Relaxed structures from a DFT study of these cases:
- a single Au adatom on bare cubic TaN(100), distorted
- a 2-atom Au cluster on bare cubic TaN(100), distorted
- a 3-atom Au cluster on bare cubic TaN(100), distorted
- a 4-atom Au cluster on bare cubic TaN(100), distorted
- a 5-atom Au cluster on bare cubic TaN(100), distorted
- a 6-atom Au cluster on bare cubic TaN(100), distorted

They can include metastable forms and reference structures, such as a clean host or a free molecule. Learned potentials proposed many of the starting structures, and made any amorphous part.

A clean slab (48 N and 48 Ta atoms), relaxed in r2SCAN+rVV10 with the first 32 atoms held:
96
Lattice="12.4087 0 0 0 12.4087 0 0 0 23.4" pbc="T T F"
N 0 0 2
N 3.102 0 2
N 6.204 0 2
N 9.307 0 2
Ta 1.551 1.551 2
Ta 4.653 1.551 2
Ta 7.755 1.551 2
Ta 10.858 1.551 2
N 0 3.102 2
N 3.102 3.102 2
N 6.204 3.102 2
N 9.307 3.102 2
Ta 1.551 4.653 2
Ta 4.653 4.653 2
Ta 7.755 4.653 2
Ta 10.858 4.653 2
N 0 6.204 2
N 3.102 6.204 2
N 6.204 6.204 2
N 9.307 6.204 2
Ta 1.551 7.755 2
Ta 4.653 7.755 2
Ta 7.755 7.755 2
Ta 10.858 7.755 2
N 0 9.306 2
N 3.102 9.306 2
N 6.204 9.306 2
N 9.307 9.306 2
Ta 1.551 10.858 2
Ta 4.653 10.858 2
Ta 7.755 10.858 2
Ta 10.858 10.858 2
Ta 9.164 0.005 4.116
N 4.608 1.366 4.116
N 1.597 1.749 4.102
N 7.765 1.729 4.141
Ta 9.449 3.107 4.116
N 1.596 4.468 4.116
N 10.848 4.831 4.141
N 4.607 4.851 4.102
Ta 9.164 6.21 4.116
N 4.608 7.571 4.116
N 7.765 7.933 4.141
N 1.597 7.953 4.102
Ta 9.449 9.312 4.116
N 1.596 10.673 4.116
N 10.848 11.035 4.141
N 4.607 11.055 4.102
Ta 0.144 0.005 4.198
Ta 2.885 0.007 4.155
Ta 6.295 0.002 4.237
N 10.847 1.385 4.162
Ta 3.319 3.109 4.155
Ta 6.06 3.107 4.198
Ta 12.318 3.104 4.237
N 7.766 4.487 4.162
Ta 0.144 6.21 4.198
Ta 2.885 6.211 4.155
Ta 6.295 6.206 4.237
N 10.847 7.59 4.162
Ta 3.319 9.313 4.155
Ta 6.06 9.312 4.198
Ta 12.318 9.309 4.237
N 7.766 10.692 4.162
Ta 7.631 1.435 6.237
Ta 4.764 1.487 6.222
Ta 1.438 1.61 6.215
Ta 10.979 1.657 6.247
Ta 10.982 4.537 6.237
Ta 1.44 4.589 6.222
Ta 4.766 4.712 6.215
Ta 7.634 4.76 6.247
Ta 7.631 7.639 6.237
Ta 4.764 7.691 6.222
Ta 1.438 7.815 6.215
Ta 10.979 7.862 6.247
Ta 10.982 10.741 6.237
Ta 1.44 10.793 6.222
Ta 4.766 10.917 6.215
Ta 7.634 10.964 6.247
N 3.065 0 6.37
N 9.297 0.001 6.355
N 3.139 3.102 6.37
N 9.316 3.103 6.355
N 3.065 6.204 6.37
N 9.297 6.205 6.355
N 3.139 9.306 6.37
N 9.316 9.307 6.355
N 6.239 3.1 6.558
N 12.375 6.202 6.558
N 6.239 9.305 6.558
N 12.375 12.407 6.558
N 0.036 3.101 6.88
N 6.168 6.203 6.88
N 0.036 9.305 6.88
N 6.168 12.407 6.88

A clean slab (48 N and 48 Ta atoms), relaxed in PBEsol with the first 32 atoms held:
96
Lattice="12.4087 0 0 0 12.4087 0 0 0 23.4" pbc="T T F"
N 0 0 2
N 3.102 0 2
N 6.204 0 2
N 9.307 0 2
Ta 1.551 1.551 2
Ta 4.653 1.551 2
Ta 7.755 1.551 2
Ta 10.858 1.551 2
N 0 3.102 2
N 3.102 3.102 2
N 6.204 3.102 2
N 9.307 3.102 2
Ta 1.551 4.653 2
Ta 4.653 4.653 2
Ta 7.755 4.653 2
Ta 10.858 4.653 2
N 0 6.204 2
N 3.102 6.204 2
N 6.204 6.204 2
N 9.307 6.204 2
Ta 1.551 7.755 2
Ta 4.653 7.755 2
Ta 7.755 7.755 2
Ta 10.858 7.755 2
N 0 9.306 2
N 3.102 9.306 2
N 6.204 9.306 2
N 9.307 9.306 2
Ta 1.551 10.858 2
Ta 4.653 10.858 2
Ta 7.755 10.858 2
Ta 10.858 10.858 2
Ta 2.944 0 4.138
Ta 9.148 0 4.138
N 4.639 1.377 4.117
N 10.843 1.377 4.117
N 1.566 1.726 4.117
N 7.77 1.726 4.117
Ta 3.26 3.102 4.138
Ta 9.465 3.102 4.138
N 1.566 4.479 4.117
N 7.77 4.479 4.117
N 4.639 4.828 4.117
N 10.843 4.828 4.117
Ta 2.944 6.204 4.138
Ta 9.148 6.204 4.138
N 4.639 7.581 4.117
N 10.843 7.581 4.117
N 1.566 7.93 4.117
N 7.77 7.93 4.117
Ta 3.26 9.306 4.138
Ta 9.465 9.306 4.138
N 1.566 10.683 4.117
N 7.77 10.683 4.117
N 4.639 11.032 4.117
N 10.843 11.032 4.117
Ta 0.116 0 4.205
Ta 6.32 0 4.205
Ta 6.088 3.102 4.205
Ta 12.293 3.102 4.205
Ta 0.116 6.204 4.205
Ta 6.32 6.204 4.205
Ta 6.088 9.306 4.205
Ta 12.293 9.306 4.205
Ta 1.472 1.514 6.205
Ta 7.677 1.514 6.205
Ta 4.732 1.588 6.205
Ta 10.936 1.588 6.205
Ta 4.732 4.617 6.205
Ta 10.936 4.617 6.205
Ta 1.472 4.69 6.205
Ta 7.677 4.69 6.205
Ta 1.472 7.719 6.205
Ta 7.677 7.719 6.205
Ta 4.732 7.792 6.205
Ta 10.936 7.792 6.205
Ta 4.732 10.821 6.205
Ta 10.936 10.821 6.205
Ta 1.472 10.894 6.205
Ta 7.677 10.894 6.205
N 3.092 0 6.391
N 9.296 0 6.391
N 3.113 3.102 6.391
N 9.317 3.102 6.391
N 3.092 6.204 6.391
N 9.296 6.204 6.391
N 3.113 9.306 6.391
N 9.317 9.306 6.391
N 6.168 0 6.614
N 12.372 0 6.614
N 0.036 3.102 6.614
N 6.241 3.102 6.614
N 6.168 6.204 6.614
N 12.372 6.204 6.614
N 0.036 9.306 6.614
N 6.241 9.306 6.614

A slab (1 Au, 48 N and 48 Ta atoms), relaxed in PBEsol with the first 32 atoms held:
97
Lattice="12.4087 0 0 0 12.4087 0 0 0 23.4" pbc="T T F"
N 0 0 2
N 3.102 0 2
N 6.204 0 2
N 9.307 0 2
Ta 1.551 1.551 2
Ta 4.653 1.551 2
Ta 7.755 1.551 2
Ta 10.858 1.551 2
N 0 3.102 2
N 3.102 3.102 2
N 6.204 3.102 2
N 9.307 3.102 2
Ta 1.551 4.653 2
Ta 4.653 4.653 2
Ta 7.755 4.653 2
Ta 10.858 4.653 2
N 0 6.204 2
N 3.102 6.204 2
N 6.204 6.204 2
N 9.307 6.204 2
Ta 1.551 7.755 2
Ta 4.653 7.755 2
Ta 7.755 7.755 2
Ta 10.858 7.755 2
N 0 9.306 2
N 3.102 9.306 2
N 6.204 9.306 2
N 9.307 9.306 2
Ta 1.551 10.858 2
Ta 4.653 10.858 2
Ta 7.755 10.858 2
Ta 10.858 10.858 2
Ta 9.149 0.003 4.133
N 4.635 1.38 4.122
N 10.841 1.382 4.114
N 1.567 1.719 4.111
N 7.767 1.728 4.119
Ta 3.268 3.115 4.117
Ta 9.462 3.108 4.138
N 1.553 4.476 4.119
N 7.761 4.482 4.123
N 4.652 4.831 4.12
N 10.852 4.824 4.123
Ta 2.936 6.192 4.116
Ta 9.151 6.198 4.137
N 4.638 7.587 4.111
N 10.846 7.578 4.119
N 1.568 7.926 4.123
N 7.772 7.924 4.114
Ta 3.262 9.313 4.131
Ta 9.464 9.304 4.133
N 1.559 10.68 4.118
N 7.771 10.685 4.12
N 4.644 11.034 4.118
N 10.842 11.03 4.121
Ta 2.942 12.401 4.131
Ta 6.32 0.002 4.208
Ta 6.079 3.111 4.227
Ta 12.3 3.114 4.225
Ta 0.125 6.194 4.226
Ta 6.313 6.193 4.224
Ta 6.092 9.308 4.205
Ta 12.293 9.303 4.208
Ta 0.112 12.407 4.206
Ta 1.457 1.487 6.199
Ta 7.683 1.523 6.206
Ta 4.751 1.57 6.204
Ta 10.928 1.575 6.203
Ta 10.947 4.605 6.216
Ta 7.665 4.701 6.215
Ta 1.454 7.735 6.205
Ta 7.683 7.731 6.203
Ta 4.75 7.82 6.198
Ta 10.931 7.782 6.206
Ta 4.732 10.829 6.202
Ta 10.936 10.818 6.209
Ta 1.472 10.884 6.202
Ta 7.677 10.895 6.208
N 3.098 3.002 6.27
Ta 4.679 4.607 6.291
Ta 1.524 4.698 6.29
N 3.107 6.303 6.269
N 9.296 0.001 6.392
N 9.319 3.106 6.394
N 9.293 6.199 6.394
N 3.113 9.319 6.385
N 9.317 9.305 6.392
N 3.091 12.395 6.384
N 0.045 3.09 6.598
N 6.238 3.103 6.611
N 6.157 6.215 6.599
N 12.373 6.202 6.61
N 0.021 9.308 6.632
N 6.254 9.323 6.625
N 6.183 12.406 6.63
N 12.359 12.392 6.623
Au 3.102 4.653 8.61

A slab (1 Au, 48 N and 48 Ta atoms), relaxed in PBEsol with the first 32 atoms held:
97
Lattice="12.4087 0 0 0 12.4087 0 0 0 23.4" pbc="T T F"
N 0 0 2
N 3.102 0 2
N 6.204 0 2
N 9.307 0 2
Ta 1.551 1.551 2
Ta 4.653 1.551 2
Ta 7.755 1.551 2
Ta 10.858 1.551 2
N 0 3.102 2
N 3.102 3.102 2
N 6.204 3.102 2
N 9.307 3.102 2
Ta 1.551 4.653 2
Ta 4.653 4.653 2
Ta 7.755 4.653 2
Ta 10.858 4.653 2
N 0 6.204 2
N 3.102 6.204 2
N 6.204 6.204 2
N 9.307 6.204 2
Ta 1.551 7.755 2
Ta 4.653 7.755 2
Ta 7.755 7.755 2
Ta 10.858 7.755 2
N 0 9.306 2
N 3.102 9.306 2
N 6.204 9.306 2
N 9.307 9.306 2
Ta 1.551 10.858 2
Ta 4.653 10.858 2
Ta 7.755 10.858 2
Ta 10.858 10.858 2
Ta 9.16 0 4.145
N 4.641 1.378 4.114
N 10.848 1.377 4.109
N 1.56 1.724 4.105
N 7.769 1.72 4.105
Ta 3.263 3.102 4.138
Ta 9.476 3.102 4.111
N 1.56 4.479 4.105
N 7.769 4.484 4.105
N 4.641 4.825 4.114
N 10.848 4.827 4.109
Ta 2.949 6.208 4.14
Ta 9.16 6.204 4.145
N 4.644 7.582 4.114
N 10.853 7.584 4.124
N 1.569 7.929 4.121
N 7.77 7.929 4.124
Ta 3.271 9.306 4.141
Ta 9.461 9.306 4.135
N 1.569 10.682 4.121
N 7.77 10.683 4.124
N 4.644 11.03 4.114
N 10.853 11.028 4.124
Ta 2.949 12.404 4.14
Ta 0.116 0.011 4.221
Ta 6.082 3.102 4.193
Ta 12.266 3.102 4.226
Ta 0.115 6.192 4.221
Ta 6.321 6.206 4.206
Ta 6.091 9.306 4.197
Ta 12.301 9.306 4.21
Ta 6.321 12.406 4.206
Ta 1.526 1.468 6.194
Ta 7.671 1.48 6.194
Ta 4.739 1.552 6.199
Ta 1.526 4.736 6.194
Ta 4.739 4.651 6.199
Ta 7.671 4.724 6.194
Ta 1.481 7.745 6.21
Ta 7.667 7.716 6.212
Ta 4.72 7.757 6.204
Ta 10.935 7.805 6.211
Ta 10.936 10.807 6.211
Ta 1.481 10.867 6.21
Ta 4.721 10.856 6.204
Ta 7.667 10.896 6.211
Ta 10.944 1.659 6.299
N 9.233 3.102 6.254
Ta 10.944 4.545 6.299
N 0.179 3.102 6.45
N 3.15 3.102 6.38
N 3.104 6.224 6.431
N 9.296 6.205 6.386
N 3.118 9.306 6.402
N 9.309 9.306 6.39
N 3.104 12.388 6.431
N 9.296 12.407 6.385
N 12.377 0.004 6.583
N 6.231 3.102 6.565
N 12.377 6.2 6.584
N 0.037 9.306 6.632
N 6.219 9.306 6.598
N 6.173 6.218 6.659
N 6.173 12.395 6.659
Au 10.788 3.1 8.688

A slab (1 Au, 48 N and 48 Ta atoms, net moment 0.8 μB), relaxed in r2SCAN+rVV10 with the first 32 atoms held:
97
Lattice="12.4087 0 0 0 12.4087 0 0 0 23.4" pbc="T T F"
N 0 0 2
N 3.102 0 2
N 6.204 0 2
N 9.307 0 2
Ta 1.551 1.551 2
Ta 4.653 1.551 2
Ta 7.755 1.551 2
Ta 10.858 1.551 2
N 0 3.102 2
N 3.102 3.102 2
N 6.204 3.102 2
N 9.307 3.102 2
Ta 1.551 4.653 2
Ta 4.653 4.653 2
Ta 7.755 4.653 2
Ta 10.858 4.653 2
N 0 6.204 2
N 3.102 6.204 2
N 6.204 6.204 2
N 9.307 6.204 2
Ta 1.551 7.755 2
Ta 4.653 7.755 2
Ta 7.755 7.755 2
Ta 10.858 7.755 2
N 0 9.306 2
N 3.102 9.306 2
N 6.204 9.306 2
N 9.307 9.306 2
Ta 1.551 10.858 2
Ta 4.653 10.858 2
Ta 7.755 10.858 2
Ta 10.858 10.858 2
Ta 2.906 0.017 4.142
N 4.619 1.373 4.121
N 10.85 1.382 4.116
N 7.769 1.721 4.116
N 1.551 1.76 4.095
Ta 3.295 3.105 4.148
Ta 9.466 3.11 4.094
N 1.559 4.46 4.13
N 7.762 4.492 4.13
N 4.613 4.838 4.106
N 10.846 4.838 4.131
Ta 2.903 6.205 4.143
Ta 9.16 6.213 4.124
N 4.613 7.572 4.122
N 7.768 7.938 4.146
N 1.6 7.951 4.108
Ta 9.457 9.315 4.121
N 1.602 10.676 4.124
N 10.858 11.033 4.144
N 4.616 11.055 4.104
Ta 9.162 12.403 4.126
Ta 0.137 0.012 4.231
Ta 6.301 0 4.236
Ta 6.063 3.104 4.19
Ta 0.132 6.2 4.234
Ta 6.295 6.211 4.231
N 10.852 7.594 4.164
Ta 3.326 9.314 4.152
Ta 6.072 9.31 4.197
Ta 12.318 9.309 4.243
N 7.765 10.685 4.166
Ta 12.249 3.11 4.299
Ta 7.639 1.436 6.22
Ta 1.515 1.466 6.194
Ta 4.768 1.495 6.218
N 9.223 3.105 6.226
Ta 1.514 4.72 6.212
Ta 4.776 4.71 6.211
Ta 7.639 4.764 6.228
Ta 4.753 7.679 6.228
Ta 7.623 7.654 6.242
Ta 1.449 7.792 6.216
Ta 10.97 7.848 6.25
Ta 1.451 10.809 6.225
Ta 10.975 10.755 6.24
Ta 4.754 10.916 6.215
Ta 7.633 10.948 6.248
Ta 10.95 1.706 6.331
N 3.167 3.103 6.349
Ta 10.954 4.494 6.337
N 3.082 6.224 6.428
N 9.286 6.21 6.361
N 3.133 9.304 6.36
N 9.312 9.306 6.361
N 3.082 12.382 6.43
N 9.291 12.406 6.357
N 6.229 3.1 6.544
N 12.364 0.006 6.586
N 0.217 3.096 6.55
N 12.364 6.193 6.595
N 6.223 9.304 6.566
N 0.047 9.302 6.832
N 6.18 6.207 6.89
N 6.175 12.401 6.864
Au 10.687 3.081 8.747

A clean slab (48 N and 48 Ta atoms), relaxed in RPBE with the first 32 atoms held:
96
Lattice="12.4087 0 0 0 12.4087 0 0 0 23.4" pbc="T T F"
N 0 0 2
N 3.102 0 2
N 6.204 0 2
N 9.307 0 2
Ta 1.551 1.551 2
Ta 4.653 1.551 2
Ta 7.755 1.551 2
Ta 10.858 1.551 2
N 0 3.102 2
N 3.102 3.102 2
N 6.204 3.102 2
N 9.307 3.102 2
Ta 1.551 4.653 2
Ta 4.653 4.653 2
Ta 7.755 4.653 2
Ta 10.858 4.653 2
N 0 6.204 2
N 3.102 6.204 2
N 6.204 6.204 2
N 9.307 6.204 2
Ta 1.551 7.755 2
Ta 4.653 7.755 2
Ta 7.755 7.755 2
Ta 10.858 7.755 2
N 0 9.306 2
N 3.102 9.306 2
N 6.204 9.306 2
N 9.307 9.306 2
Ta 1.551 10.858 2
Ta 4.653 10.858 2
Ta 7.755 10.858 2
Ta 10.858 10.858 2
Ta 2.924 0 4.205
Ta 9.181 0 4.172
N 4.624 1.381 4.154
N 10.85 1.393 4.184
N 1.581 1.722 4.154
N 7.764 1.708 4.184
Ta 3.28 3.102 4.205
Ta 9.432 3.102 4.172
N 1.581 4.483 4.154
N 7.764 4.496 4.184
N 4.624 4.824 4.154
N 10.85 4.811 4.184
Ta 2.924 6.204 4.205
Ta 9.181 6.204 4.172
N 4.624 7.585 4.154
N 10.85 7.598 4.184
N 1.581 7.926 4.154
N 7.764 7.913 4.184
Ta 3.28 9.306 4.205
Ta 9.432 9.306 4.172
N 1.581 10.687 4.154
N 7.764 10.7 4.184
N 4.624 11.028 4.154
N 10.85 11.015 4.184
Ta 0.123 0 4.253
Ta 6.288 0 4.27
Ta 6.082 3.102 4.253
Ta 12.325 3.102 4.27
Ta 0.123 6.204 4.253
Ta 6.288 6.204 4.27
Ta 6.082 9.306 4.253
Ta 12.325 9.306 4.27
Ta 4.75 1.493 6.312
Ta 7.644 1.456 6.324
Ta 1.454 1.609 6.312
Ta 10.969 1.646 6.324
Ta 1.454 4.595 6.312
Ta 10.969 4.558 6.324
Ta 4.75 4.711 6.312
Ta 7.644 4.748 6.324
Ta 4.75 7.697 6.312
Ta 7.644 7.66 6.324
Ta 1.454 7.814 6.312
Ta 10.969 7.851 6.324
Ta 1.454 10.799 6.312
Ta 10.969 10.762 6.324
Ta 4.75 10.916 6.312
Ta 7.644 10.953 6.324
N 3.064 0 6.485
N 9.312 0 6.453
N 3.141 3.102 6.485
N 9.301 3.102 6.453
N 3.064 6.204 6.485
N 9.312 6.204 6.453
N 3.141 9.306 6.485
N 9.301 9.306 6.453
N 12.387 0 6.675
N 6.226 3.102 6.675
N 12.387 6.204 6.675
N 6.226 9.306 6.675
N 6.178 0 6.984
N 0.026 3.102 6.984
N 6.178 6.204 6.984
N 0.026 9.306 6.984

A slab (1 Au, 48 N and 48 Ta atoms), relaxed in RPBE with the first 32 atoms held:
97
Lattice="12.4087 0 0 0 12.4087 0 0 0 23.4" pbc="T T F"
N 0 0 2
N 3.102 0 2
N 6.204 0 2
N 9.307 0 2
Ta 1.551 1.551 2
Ta 4.653 1.551 2
Ta 7.755 1.551 2
Ta 10.858 1.551 2
N 0 3.102 2
N 3.102 3.102 2
N 6.204 3.102 2
N 9.307 3.102 2
Ta 1.551 4.653 2
Ta 4.653 4.653 2
Ta 7.755 4.653 2
Ta 10.858 4.653 2
N 0 6.204 2
N 3.102 6.204 2
N 6.204 6.204 2
N 9.307 6.204 2
Ta 1.551 7.755 2
Ta 4.653 7.755 2
Ta 7.755 7.755 2
Ta 10.858 7.755 2
N 0 9.306 2
N 3.102 9.306 2
N 6.204 9.306 2
N 9.307 9.306 2
Ta 1.551 10.858 2
Ta 4.653 10.858 2
Ta 7.755 10.858 2
Ta 10.858 10.858 2
Ta 2.941 0.006 4.196
Ta 9.183 0.001 4.183
N 4.632 1.39 4.156
N 10.853 1.39 4.162
N 1.544 1.732 4.153
N 7.762 1.705 4.162
Ta 3.263 3.102 4.194
Ta 6.082 3.102 4.239
Ta 9.445 3.102 4.153
N 1.544 4.471 4.153
N 7.762 4.499 4.162
N 4.632 4.814 4.156
N 10.853 4.814 4.163
Ta 2.941 6.197 4.196
Ta 9.184 6.203 4.183
N 4.63 7.586 4.153
N 10.856 7.6 4.191
N 1.591 7.921 4.162
N 7.769 7.913 4.188
Ta 3.29 9.306 4.204
Ta 6.095 9.306 4.246
Ta 9.441 9.306 4.17
N 1.591 10.691 4.162
N 7.77 10.699 4.188
N 4.63 11.027 4.153
N 10.855 11.012 4.19
Ta 0.116 0.007 4.284
Ta 12.258 3.102 4.346
Ta 0.116 6.197 4.285
Ta 6.293 6.209 4.267
Ta 12.331 9.306 4.267
Ta 6.293 12.404 4.267
Ta 7.637 1.448 6.307
Ta 1.534 1.479 6.29
Ta 4.755 1.482 6.306
N 9.217 3.102 6.332
Ta 1.535 4.725 6.29
Ta 4.755 4.722 6.306
Ta 7.638 4.756 6.307
Ta 4.742 7.688 6.313
Ta 7.642 7.672 6.327
Ta 1.457 7.811 6.321
Ta 10.97 7.847 6.334
Ta 1.457 10.801 6.321
Ta 10.97 10.765 6.333
Ta 4.742 10.925 6.313
Ta 7.641 10.941 6.327
Ta 10.937 1.683 6.422
Ta 10.938 4.522 6.421
N 3.162 3.102 6.453
N 9.301 6.208 6.461
N 3.134 9.306 6.475
N 9.304 9.306 6.454
N 9.301 12.405 6.461
N 0.195 3.102 6.622
N 6.21 3.102 6.65
N 3.085 6.234 6.554
N 3.085 12.379 6.553
N 12.38 0.004 6.699
N 12.38 6.2 6.7
N 6.214 9.306 6.674
N 6.187 6.216 6.995
N 0.03 9.306 6.987
N 6.187 12.397 6.996
Au 10.759 3.099 8.927

A slab (2 Au, 48 N and 48 Ta atoms), relaxed in PBEsol with the first 32 atoms held:
98
Lattice="12.4087 0 0 0 12.4087 0 0 0 23.4" pbc="T T F"
N 0 0 2
N 3.102 0 2
N 6.204 0 2
N 9.307 0 2
Ta 1.551 1.551 2
Ta 4.653 1.551 2
Ta 7.755 1.551 2
Ta 10.858 1.551 2
N 0 3.102 2
N 3.102 3.102 2
N 6.204 3.102 2
N 9.307 3.102 2
Ta 1.551 4.653 2
Ta 4.653 4.653 2
Ta 7.755 4.653 2
Ta 10.858 4.653 2
N 0 6.204 2
N 3.102 6.204 2
N 6.204 6.204 2
N 9.307 6.204 2
Ta 1.551 7.755 2
Ta 4.653 7.755 2
Ta 7.755 7.755 2
Ta 10.858 7.755 2
N 0 9.306 2
N 3.102 9.306 2
N 6.204 9.306 2
N 9.307 9.306 2
Ta 1.551 10.858 2
Ta 4.653 10.858 2
Ta 7.755 10.858 2
Ta 10.858 10.858 2
Ta 0.172 0 4.078
Ta 6.365 0 4.139
N 4.659 1.373 4.122
N 10.869 1.385 4.122
N 1.547 1.722 4.135
N 7.748 1.719 4.119
Ta 6.04 3.092 4.133
Ta 12.251 3.098 4.114
N 1.546 4.485 4.115
N 7.742 4.473 4.117
N 4.673 4.821 4.114
N 10.867 4.825 4.123
Ta 0.153 6.204 4.125
Ta 6.367 6.204 4.131
N 4.673 7.588 4.113
N 10.867 7.584 4.123
N 1.546 7.924 4.115
N 7.742 7.936 4.117
Ta 6.04 9.316 4.133
Ta 12.251 9.31 4.114
N 1.547 10.687 4.135
N 7.748 10.69 4.119
N 4.659 11.036 4.122
N 10.869 11.024 4.122
Ta 9.213 0 4.24
Ta 3.215 3.087 4.222
Ta 9.428 3.093 4.228
Ta 2.998 6.204 4.206
Ta 9.187 6.204 4.205
Ta 3.215 9.321 4.221
Ta 9.428 9.316 4.228
Ta 2.972 0 4.253
N 12.383 0 6.158
Ta 7.84 1.519 6.213
Ta 4.57 1.564 6.214
Ta 10.768 4.623 6.204
Ta 1.649 4.722 6.202
Ta 4.581 4.656 6.203
Ta 7.829 4.673 6.204
Ta 1.648 7.686 6.202
Ta 7.829 7.734 6.204
Ta 4.581 7.753 6.203
Ta 10.768 7.785 6.203
Ta 4.57 10.846 6.214
Ta 7.841 10.889 6.213
Ta 1.597 1.502 6.298
Ta 10.813 1.623 6.291
N 0.01 3.194 6.273
N 0.01 9.214 6.273
Ta 10.814 10.785 6.29
Ta 1.597 10.906 6.299
N 6.226 0 6.403
N 6.186 3.095 6.383
N 0.006 6.204 6.378
N 6.221 6.204 6.401
N 6.186 9.313 6.382
N 3.139 0 6.649
N 9.359 0 6.589
N 3.074 3.111 6.584
N 9.257 3.113 6.629
N 9.321 6.204 6.619
N 3.075 9.297 6.584
N 9.257 9.295 6.629
N 3.158 6.204 6.671
Au 12.403 1.397 8.618
Au 12.406 11.011 8.618

A slab (2 Au, 48 N and 48 Ta atoms), relaxed in PBEsol with the first 32 atoms held:
98
Lattice="12.4087 0 0 0 12.4087 0 0 0 23.4" pbc="T T F"
N 0 0 2
N 3.102 0 2
N 6.204 0 2
N 9.307 0 2
Ta 1.551 1.551 2
Ta 4.653 1.551 2
Ta 7.755 1.551 2
Ta 10.858 1.551 2
N 0 3.102 2
N 3.102 3.102 2
N 6.204 3.102 2
N 9.307 3.102 2
Ta 1.551 4.653 2
Ta 4.653 4.653 2
Ta 7.755 4.653 2
Ta 10.858 4.653 2
N 0 6.204 2
N 3.102 6.204 2
N 6.204 6.204 2
N 9.307 6.204 2
Ta 1.551 7.755 2
Ta 4.653 7.755 2
Ta 7.755 7.755 2
Ta 10.858 7.755 2
N 0 9.306 2
N 3.102 9.306 2
N 6.204 9.306 2
N 9.307 9.306 2
Ta 1.551 10.858 2
Ta 4.653 10.858 2
Ta 7.755 10.858 2
Ta 10.858 10.858 2
N 4.643 1.368 4.109
N 10.847 1.385 4.101
N 1.555 1.717 4.112
N 7.764 1.714 4.123
Ta 3.255 3.096 4.142
Ta 9.444 3.103 4.142
N 1.561 4.474 4.116
N 7.751 4.48 4.12
N 4.636 4.817 4.118
N 10.844 4.824 4.128
Ta 2.934 6.197 4.134
Ta 9.152 6.199 4.135
N 4.634 7.58 4.118
N 10.843 7.578 4.123
N 1.556 7.923 4.111
N 7.758 7.921 4.122
Ta 3.256 9.301 4.136
Ta 9.462 9.311 4.138
N 1.558 10.676 4.113
N 7.761 10.681 4.11
N 4.643 11.028 4.11
N 10.848 11.018 4.099
Ta 2.939 12.404 4.137
Ta 9.141 12.4 4.094
Ta 6.342 0 4.239
Ta 6.09 3.08 4.222
Ta 12.288 3.104 4.213
Ta 0.116 6.2 4.198
Ta 6.311 6.203 4.209
Ta 6.086 9.316 4.219
Ta 12.277 9.311 4.231
Ta 0.111 12.388 4.202
N 9.375 0.022 6.198
Ta 1.479 1.575 6.195
Ta 4.674 1.607 6.198
Ta 10.936 1.641 6.196
Ta 4.72 4.643 6.206
Ta 10.944 4.618 6.214
Ta 1.486 4.651 6.204
Ta 7.681 4.703 6.206
Ta 1.495 7.744 6.196
Ta 7.671 7.697 6.206
Ta 4.726 7.756 6.207
Ta 10.94 7.809 6.214
Ta 4.69 10.786 6.197
Ta 1.475 10.874 6.2
Ta 7.651 1.451 6.328
N 9.282 9.277 6.324
Ta 10.927 10.785 6.333
Ta 7.677 10.975 6.293
N 3.057 0.003 6.391
N 3.105 3.121 6.441
N 9.31 3.11 6.385
N 3.088 6.2 6.404
N 9.304 6.203 6.388
N 3.112 9.287 6.423
N 12.396 0.025 6.509
N 6.039 12.405 6.496
N 6.225 3.097 6.585
N 6.165 6.193 6.639
N 12.396 6.206 6.591
N 0.068 9.281 6.593
N 6.239 9.31 6.577
N 0.033 3.123 6.663
Au 8.125 12.404 8.659
Au 10.406 10.839 8.893

A slab (2 Au, 48 N and 48 Ta atoms), relaxed in PBEsol with the first 32 atoms held:
98
Lattice="12.4087 0 0 0 12.4087 0 0 0 23.4" pbc="T T F"
N 0 0 2
N 3.102 0 2
N 6.204 0 2
N 9.307 0 2
Ta 1.551 1.551 2
Ta 4.653 1.551 2
Ta 7.755 1.551 2
Ta 10.858 1.551 2
N 0 3.102 2
N 3.102 3.102 2
N 6.204 3.102 2
N 9.307 3.102 2
Ta 1.551 4.653 2
Ta 4.653 4.653 2
Ta 7.755 4.653 2
Ta 10.858 4.653 2
N 0 6.204 2
N 3.102 6.204 2
N 6.204 6.204 2
N 9.307 6.204 2
Ta 1.551 7.755 2
Ta 4.653 7.755 2
Ta 7.755 7.755 2
Ta 10.858 7.755 2
N 0 9.306 2
N 3.102 9.306 2
N 6.204 9.306 2
N 9.307 9.306 2
Ta 1.551 10.858 2
Ta 4.653 10.858 2
Ta 7.755 10.858 2
Ta 10.858 10.858 2
Ta 9.172 0.008 4.145
N 4.641 1.375 4.112
N 10.854 1.388 4.12
N 1.566 1.724 4.101
N 7.758 1.718 4.104
Ta 3.272 3.101 4.135
Ta 9.462 3.102 4.104
N 1.566 4.478 4.102
N 7.759 4.484 4.103
N 4.641 4.828 4.112
N 10.854 4.812 4.117
Ta 2.947 6.208 4.141
Ta 9.175 6.193 4.147
N 4.644 7.582 4.115
N 10.856 7.582 4.125
N 1.572 7.932 4.12
N 7.779 7.923 4.124
Ta 3.28 9.306 4.142
Ta 9.463 9.306 4.131
N 1.573 10.679 4.12
N 7.778 10.687 4.124
N 4.644 11.03 4.114
N 10.855 11.03 4.126
Ta 2.947 12.403 4.141
Ta 0.119 0.011 4.218
Ta 6.074 3.102 4.191
Ta 12.269 3.103 4.229
Ta 0.117 6.188 4.221
Ta 6.319 6.207 4.207
Ta 6.094 9.306 4.193
Ta 12.307 9.306 4.207
Ta 6.32 12.406 4.208
Ta 1.529 1.481 6.19
Ta 4.738 1.532 6.198
Ta 7.673 1.47 6.194
N 9.212 3.103 6.236
Ta 1.53 4.724 6.191
Ta 4.736 4.67 6.197
Ta 7.67 4.734 6.193
Ta 4.723 7.741 6.204
Ta 7.664 7.701 6.212
Ta 1.48 7.75 6.206
Ta 10.939 7.812 6.21
Ta 10.941 10.801 6.212
Ta 1.482 10.862 6.207
Ta 4.722 10.869 6.203
Ta 7.665 10.91 6.211
Ta 10.946 1.682 6.332
Ta 10.946 4.522 6.347
N 9.3 0 6.382
N 3.158 3.101 6.375
N 3.099 6.224 6.436
N 9.3 6.202 6.388
N 3.123 9.306 6.395
N 9.309 9.306 6.375
N 3.099 12.388 6.435
N 0.189 3.103 6.466
N 6.222 3.102 6.535
N 12.375 0.014 6.571
N 12.373 6.189 6.577
N 0.042 9.306 6.637
N 6.22 9.305 6.574
N 6.173 6.217 6.681
N 6.174 12.394 6.678
Au 10.671 3.042 8.691
Au 10.111 2.425 11.087
